Relaxed crystal structures

SrSnO3 (Pnma), relaxed in PBE:
{"group": "Pnma", "cell": {"a": 5.81, "b": 8.178, "c": 5.777}, "sites": [["Sr", "4c", 0.0326, 0.25, 0.4927], ["Sn", "4a", 0, 0, 0], ["O", "4c", 0.4812, 0.25, 0.5747], ["O", "8d", 0.2144, 0.5395, 0.7135]]}

SrTiO3 (Imma), relaxed in PBE:
{"group": "Imma", "cell": {"a": 5.563, "b": 7.858, "c": 5.574}, "sites": [["Sr", "4e", 0, 0.25, 0.4993], ["Ti", "4a", 0, 0, 0], ["O", "4e", 0, 0.25, 0.9699], ["O", "8g", 0.25, 0.0153, 0.25]]}

SrCeO3 (Pnma), relaxed in PBE:
{"group": "Pnma", "cell": {"a": 6.203, "b": 8.66, "c": 6.042}, "sites": [["Sr", "4c", 0.0464, 0.25, 0.4865], ["Ce", "4a", 0, 0, 0], ["O", "4c", 0.454, 0.25, 0.6085], ["O", "8d", 0.2021, 0.5587, 0.7021]]}

SrScO3 (Pnma), relaxed in PBE:
{"group": "Pnma", "cell": {"a": 5.848, "b": 8.207, "c": 5.801}, "sites": [["Sr", "4c", 0.032, 0.25, 0.4936], ["Sc", "4a", 0, 0, 0], ["O", "4c", 0.4809, 0.25, 0.5687], ["O", "8d", 0.2181, 0.5358, 0.7163]]}
